Relaxed point defects in SnSi9 (P2/c)

Each is one defect in a periodic cell, named by the atoms that it adds and removes. Nearby atoms may have rearranged, and its site needn't be the most stable one. Unless it was free, the lattice is the bulk crystal's, which may come from another functional.

One interstitial Sn atom (Si54Sn7, charge -4), loosely relaxed in r2SCAN+rVV10:
61
Lattice="0.0099 5.5435 -8.752 8.7639 5.5435 0.0054 8.7738 -5.5435 -8.7466" pbc="T T T"
Si 14.806 3.553 -16.272
Sn 8.796 0.648 -15.334
Si 13.147 2.085 -15.324
Si 11.431 3.526 -14.459
Si 15.686 4.707 -14.417
Si 14.064 6.17 -13.572
Si 9.712 2.218 -13.528
Si 16.629 3.33 -12.794
Si 7.801 3.371 -12.76
Si 12.285 -0.647 -12.7
Si 12.316 4.851 -12.713
Si 10.637 0.823 -11.895
Si 6.059 2.064 -11.857
Si 10.678 6.325 -11.896
Si 14.882 2.058 -11.833
Sn 8.756 -0.626 -10.978
Si 4.369 3.518 -11.013
Si 13.183 3.471 -10.964
Sn 8.725 4.958 -10.971
Si 11.422 2.099 -10.086
Si 6.802 6.426 -10.149
Si 11.483 7.593 -10.102
Si 6.862 0.812 -10.035
Si 15.679 0.811 -10.026
Si 9.751 -2.141 -9.154
Si 5.249 -0.694 -9.218
Si 13.98 -0.598 -9.216
Si 9.655 3.371 -9.193
Si 5.246 4.895 -9.215
Si 9.815 8.905 -9.118
Si 7.745 7.935 -8.636
Si 7.859 -3.341 -8.407
Si 12.261 0.723 -8.359
Si 7.77 2.212 -8.386
Si 12.276 6.18 -8.389
Si 3.551 6.237 -8.311
Si 10.724 4.651 -7.579
Si 6.099 -2.081 -7.493
Si 10.628 -0.745 -7.495
Si 6.029 3.493 -7.482
Si 1.932 4.74 -7.472
Sn 6.997 6.123 -6.998
Si 4.376 1.994 -6.667
Sn 8.727 0.677 -6.575
Si 13.223 1.986 -6.583
Si 11.552 3.43 -5.759
Si 6.857 -0.808 -5.666
Si 2.778 3.48 -5.696
Sn 9.237 5.471 -5.693
Si 6.013 3.998 -5.139
Si 5.219 0.679 -4.875
Si 1.051 2.216 -4.759
Si 9.796 2.174 -4.798
Si 5.23 6.271 -4.816
Si 3.503 -0.669 -4.011
Si 7.966 3.442 -4.033
Si 6.046 2.155 -3.218
Si 1.975 0.881 -3.07
Si 4.396 3.547 -2.196
Sn 8.853 4.926 -2.136
Si 2.755 2.114 -1.248

One interstitial Sn atom (Si54Sn7, charge -1, atomic moments summing to 0.3 μB), loosely relaxed in r2SCAN+rVV10:
61
Lattice="0.0099 5.5435 -8.752 8.7639 5.5435 0.0054 8.7738 -5.5435 -8.7466" pbc="T T T"
Si 14.846 3.465 -16.153
Sn 8.791 0.572 -15.31
Si 13.186 1.988 -15.288
Si 11.499 3.439 -14.428
Si 15.785 4.543 -14.238
Si 9.725 2.154 -13.553
Si 14.19 5.935 -13.164
Si 7.834 3.337 -12.783
Si 12.28 -0.708 -12.696
Si 16.714 3.195 -12.613
Si 12.264 4.789 -12.64
Si 10.638 0.783 -11.914
Si 14.848 2.007 -11.792
Si 10.672 6.325 -11.833
Si 6.158 2.066 -11.74
Sn 8.746 4.892 -10.953
Sn 8.81 -0.674 -10.895
Si 4.427 3.473 -10.911
Si 13.153 3.455 -10.925
Si 11.422 2.055 -10.094
Si 15.633 0.748 -9.989
Si 6.956 0.818 -9.971
Si 6.876 6.346 -10.024
Si 11.476 7.602 -10.039
Si 14 -0.748 -9.191
Si 5.25 -0.631 -9.241
Si 5.278 4.846 -9.16
Si 9.774 -2.232 -9.115
Si 9.716 3.376 -9.129
Si 9.712 8.885 -9.142
Si 7.834 -3.394 -8.372
Si 12.193 0.592 -8.449
Si 7.789 7.735 -8.377
Si 7.862 2.167 -8.311
Si 3.553 6.179 -8.305
Si 12.292 6.216 -8.312
Si 6.093 -1.974 -7.525
Si 10.644 -0.855 -7.458
Si 12.444 2.938 -7.475
Si 1.919 4.681 -7.493
Si 10.615 4.779 -7.491
Si 6.099 3.453 -7.428
Sn 14.235 1.064 -6.82
Si 4.408 2.007 -6.564
Sn 8.722 6.217 -6.577
Sn 8.787 0.61 -6.519
Si 2.717 3.433 -5.678
Si 6.87 -0.833 -5.644
Si 11.321 3.581 -5.576
Si 6.896 4.718 -5.619
Si 5.254 0.636 -4.814
Si 5.249 6.169 -4.777
Si 1.039 2.08 -4.73
Si 9.7 2.152 -4.71
Si 7.805 3.327 -3.969
Si 3.566 -0.699 -3.887
Si 1.939 0.743 -3.059
Si 6.063 2.024 -3.099
Si 4.397 3.445 -2.232
Sn 8.757 4.888 -2.189
Si 2.739 2.038 -1.284

One interstitial Sn atom (Si54Sn7, charge -3, atomic moments summing to 0.3 μB), loosely relaxed in r2SCAN+rVV10:
61
Lattice="0.0099 5.5435 -8.752 8.7639 5.5435 0.0054 8.7738 -5.5435 -8.7466" pbc="T T T"
Si 14.799 3.575 -16.283
Sn 8.8 0.654 -15.336
Si 13.152 2.097 -15.339
Si 11.443 3.528 -14.463
Si 15.684 4.721 -14.427
Si 14.064 6.181 -13.575
Si 9.721 2.22 -13.53
Si 7.806 3.375 -12.766
Si 16.626 3.351 -12.788
Si 12.297 -0.659 -12.714
Si 12.32 4.859 -12.717
Si 10.65 0.828 -11.899
Si 6.068 2.067 -11.859
Si 10.684 6.325 -11.89
Si 14.886 2.075 -11.827
Sn 8.765 -0.612 -10.98
Si 4.37 3.512 -11.023
Si 13.177 3.485 -10.964
Sn 8.73 4.954 -10.976
Si 11.424 2.108 -10.086
Si 6.812 6.414 -10.14
Si 11.483 7.594 -10.096
Si 6.871 0.816 -10.035
Si 15.682 0.819 -10.023
Si 9.748 -2.139 -9.166
Si 5.253 -0.687 -9.219
Si 13.974 -0.585 -9.226
Si 9.656 3.378 -9.193
Si 5.242 4.881 -9.232
Si 9.803 8.89 -9.105
Si 7.739 7.909 -8.579
Si 7.86 -3.334 -8.403
Si 12.26 0.733 -8.359
Si 7.777 2.206 -8.383
Si 12.278 6.183 -8.389
Si 3.558 6.232 -8.314
Si 10.729 4.652 -7.581
Si 6.102 -2.073 -7.494
Si 10.634 -0.747 -7.507
Si 6.01 3.462 -7.491
Si 1.927 4.743 -7.478
Sn 6.954 6.045 -7.005
Sn 8.736 0.671 -6.576
Si 4.358 1.983 -6.646
Si 13.227 1.993 -6.586
Si 11.551 3.429 -5.76
Si 6.86 -0.802 -5.665
Si 2.757 3.475 -5.702
Sn 9.235 5.483 -5.711
Si 6.013 3.999 -5.134
Si 5.225 0.681 -4.854
Si 1.031 2.216 -4.75
Si 9.806 2.165 -4.798
Si 5.217 6.292 -4.804
Si 3.496 -0.669 -4.008
Si 7.985 3.449 -4.041
Si 6.068 2.149 -3.201
Si 1.949 0.865 -3.062
Si 4.407 3.54 -2.203
Sn 8.837 4.912 -2.121
Si 2.754 2.108 -1.254

One interstitial Si atom (Si55Sn6, charge -2), loosely relaxed in r2SCAN+rVV10:
61
Lattice="0.0099 5.5435 -8.752 8.7639 5.5435 0.0054 8.7738 -5.5435 -8.7466" pbc="T T T"
Si 14.849 3.481 -16.165
Sn 8.773 0.592 -15.331
Si 13.18 2.008 -15.297
Si 11.486 3.448 -14.424
Si 15.735 4.62 -14.301
Si 9.722 2.148 -13.547
Si 14.109 6.085 -13.426
Si 7.833 3.323 -12.767
Si 12.298 -0.709 -12.691
Si 16.684 3.258 -12.672
Si 12.292 4.83 -12.675
Si 10.664 0.792 -11.899
Si 6.117 2.045 -11.791
Si 14.861 2.027 -11.811
Si 10.663 6.307 -11.828
Sn 8.813 -0.664 -10.915
Si 4.422 3.472 -10.898
Si 13.17 3.48 -10.946
Sn 8.761 4.855 -10.928
Si 11.475 2.045 -10.067
Si 6.916 0.788 -10.006
Si 15.661 0.777 -9.997
Si 6.889 6.331 -10.02
Si 11.487 7.575 -10.031
Si 5.272 -0.706 -9.19
Si 14.027 -0.702 -9.172
Si 5.275 4.844 -9.152
Si 9.798 -2.199 -9.121
Si 9.74 3.341 -9.108
Si 9.727 8.871 -9.13
Si 7.871 -3.369 -8.385
Si 7.793 7.729 -8.372
Si 12.284 0.644 -8.344
Si 7.844 2.144 -8.35
Si 3.55 6.188 -8.307
Si 12.308 6.174 -8.304
Si 6.055 -2.129 -7.465
Si 10.674 -0.822 -7.456
Si 1.915 4.692 -7.483
Si 10.638 4.736 -7.475
Si 6.099 3.438 -7.429
Si 12.453 2.873 -7.301
Si 14.202 1.101 -6.904
Si 4.409 1.987 -6.561
Sn 8.742 6.197 -6.586
Sn 8.755 0.59 -6.535
Si 2.723 3.429 -5.675
Si 6.85 -0.889 -5.649
Si 6.898 4.712 -5.622
Si 11.267 3.583 -5.511
Si 5.253 0.606 -4.816
Si 5.253 6.18 -4.79
Si 1.017 2.101 -4.738
Si 9.651 2.126 -4.694
Si 7.783 3.321 -3.956
Si 3.544 -0.685 -3.855
Si 6.052 2.009 -3.093
Si 1.924 0.776 -3.046
Si 4.43 3.463 -2.21
Sn 8.765 4.88 -2.178
Si 2.753 2.068 -1.281

One interstitial Si atom (Si55Sn6, charge -1, atomic moments summing to 0.3 μB), loosely relaxed in r2SCAN+rVV10:
61
Lattice="0.0099 5.5435 -8.752 8.7639 5.5435 0.0054 8.7738 -5.5435 -8.7466" pbc="T T T"
Si 14.86 3.464 -16.157
Sn 8.785 0.577 -15.311
Si 13.182 1.997 -15.296
Si 11.489 3.438 -14.419
Si 15.741 4.608 -14.289
Si 9.724 2.146 -13.535
Si 14.115 6.082 -13.437
Si 12.294 -0.708 -12.686
Si 16.684 3.25 -12.66
Si 7.839 3.333 -12.75
Si 12.296 4.831 -12.682
Si 10.657 0.784 -11.889
Si 6.116 2.046 -11.8
Si 14.86 2.022 -11.807
Si 10.667 6.314 -11.838
Sn 8.809 -0.672 -10.907
Si 4.423 3.47 -10.908
Si 13.173 3.481 -10.943
Sn 8.764 4.876 -10.928
Si 11.469 2.054 -10.07
Si 6.915 0.785 -10.011
Si 15.653 0.773 -9.994
Si 6.885 6.333 -10.018
Si 11.481 7.582 -10.035
Si 5.26 -0.691 -9.191
Si 14.039 -0.719 -9.164
Si 5.274 4.841 -9.155
Si 9.781 -2.203 -9.106
Si 9.732 3.346 -9.117
Si 9.724 8.879 -9.131
Si 7.859 -3.399 -8.361
Si 12.278 0.617 -8.379
Si 7.839 2.147 -8.355
Si 7.8 7.724 -8.371
Si 3.547 6.183 -8.308
Si 12.298 6.185 -8.305
Si 6.091 -2.088 -7.476
Si 1.918 4.688 -7.481
Si 10.629 4.744 -7.476
Si 10.669 -0.829 -7.447
Si 6.096 3.441 -7.43
Si 12.479 2.849 -7.332
Si 14.217 1.115 -6.937
Si 4.404 1.995 -6.56
Sn 8.734 6.197 -6.577
Sn 8.76 0.598 -6.543
Si 2.721 3.432 -5.67
Si 6.864 -0.866 -5.632
Si 6.893 4.711 -5.62
Si 11.278 3.581 -5.525
Si 5.249 0.62 -4.808
Si 5.251 6.176 -4.786
Si 1.014 2.103 -4.74
Si 9.657 2.132 -4.703
Si 7.788 3.329 -3.954
Si 3.543 -0.684 -3.863
Si 1.92 0.777 -3.054
Si 6.053 2.017 -3.086
Si 4.413 3.462 -2.205
Sn 8.766 4.886 -2.179
Si 2.738 2.059 -1.276

One interstitial Si atom (Si109Sn12, charge +2), relaxed in r2SCAN+rVV10:
121
Lattice="-8.754 5.5435 -8.7573 -8.7738 5.5435 8.7466 8.7639 11.087 0.0054" pbc="T T T"
Si -6.866 10.276 -7.492
Si -2.708 14.581 -7.445
Sn -8.757 6.176 -6.566
Si -4.384 7.562 -6.552
Si -4.386 13.133 -6.574
Si -6.065 9.022 -5.679
Si -6.069 14.572 -5.682
Si 2.719 14.58 -5.675
Si -1.91 10.332 -5.606
Si -1.884 15.829 -5.636
Si -3.522 6.217 -4.795
Si -7.808 7.721 -4.768
Si -3.573 11.819 -4.77
Si -7.809 13.271 -4.774
Si -3.516 17.308 -4.805
Si 0.978 13.322 -4.701
Si -9.708 8.898 -3.999
Si -0.953 14.473 -3.974
Si -5.234 15.963 -3.954
Si -5.235 4.875 -3.939
Si -0.949 8.9 -3.937
Si -5.246 10.41 -3.942
Si -6.869 6.354 -3.119
Si -11.459 7.615 -3.077
Si -2.716 7.605 -3.059
Si -6.878 11.905 -3.12
Si 1.904 11.902 -3.094
Si -6.868 17.436 -3.12
Si -2.687 13.175 -3.049
Si -4.376 3.516 -2.185
Sn -0.017 4.892 -2.172
Si -13.15 9.058 -2.207
Si -4.39 9.062 -2.179
Sn -8.744 10.433 -2.199
Sn 0.024 10.471 -2.159
Si -4.38 14.621 -2.186
Sn -8.774 16.01 -2.215
Sn 0.008 16.012 -2.174
Si -1.887 6.353 -1.251
Si -6.064 7.603 -1.306
Si 2.712 7.617 -1.28
Si -10.691 11.824 -1.334
Si -1.89 11.893 -1.255
Si 6.874 11.895 -1.251
Si -6.039 13.147 -1.314
Si 2.703 13.169 -1.288
Si -1.887 17.449 -1.261
Si -6.072 18.712 -1.321
Si 0.948 3.352 -0.376
Si -3.521 4.87 -0.426
Si -7.818 8.89 -0.393
Si 0.951 8.895 -0.372
Si -12.311 10.39 -0.427
Si -3.511 10.407 -0.427
Si 5.234 10.427 -0.423
Si -7.806 14.444 -0.431
Si 0.944 14.452 -0.384
Si -12.282 15.97 -0.446
Si -3.508 15.96 -0.428
Si -7.806 20.015 -0.402
Si -9.727 13.19 0.325
Si -9.739 18.869 0.33
Si -0.951 2.179 0.393
Si -5.245 6.207 0.423
Si 3.522 6.209 0.446
Si -9.714 7.722 0.393
Si -0.947 7.723 0.396
Si -14.008 11.762 0.418
Si -5.229 11.756 0.419
Si 3.518 11.767 0.435
Si -0.946 13.265 0.392
Si -5.201 17.348 0.403
Si -6.825 10.243 1.239
Si -6.858 15.862 1.247
Si -2.699 3.473 1.305
Si -6.875 4.73 1.262
Si -11.469 9.01 1.301
Si -2.699 9.011 1.307
Si -15.64 10.285 1.259
Si 1.888 10.287 1.263
Si -11.483 14.555 1.29
Si -2.698 14.561 1.304
Sn -8.764 6.17 2.185
Sn -0.001 6.17 2.192
Si -4.381 7.561 2.178
Sn -8.758 11.595 2.188
Sn -0.004 11.719 2.192
Si -4.374 13.103 2.178
Si 4.379 13.118 2.194
Si -8.809 14.544 2.187
Sn -8.766 17.424 2.185
Si -4.383 18.664 2.207
Si -1.888 4.732 3.113
Si -6.06 8.999 3.076
Si -10.693 10.249 3.133
Si -1.892 10.278 3.11
Si -6.048 14.555 3.085
Si 2.692 14.556 3.077
Si -1.889 15.818 3.114
Si -3.53 6.203 3.936
Si -3.52 17.294 3.948
Si -7.82 7.72 3.983
Si -3.524 11.757 3.951
Si -7.794 13.199 4.042
Si 0.942 13.266 3.991
Si -5.252 4.874 4.796
Si -9.717 8.887 4.768
Si -0.957 8.898 4.757
Si -5.222 10.392 4.799
Si -0.951 14.448 4.764
Si -5.243 15.967 4.817
Si -6.878 6.355 5.634
Si -11.475 7.605 5.681
Si -2.708 7.609 5.656
Si -6.844 11.829 5.704
Si -2.707 13.165 5.671
Si -4.38 9.042 6.567
Si -4.388 14.599 6.57
Sn -0.012 16.011 6.554
Si -6.075 7.614 7.447
Si -1.902 11.901 7.477
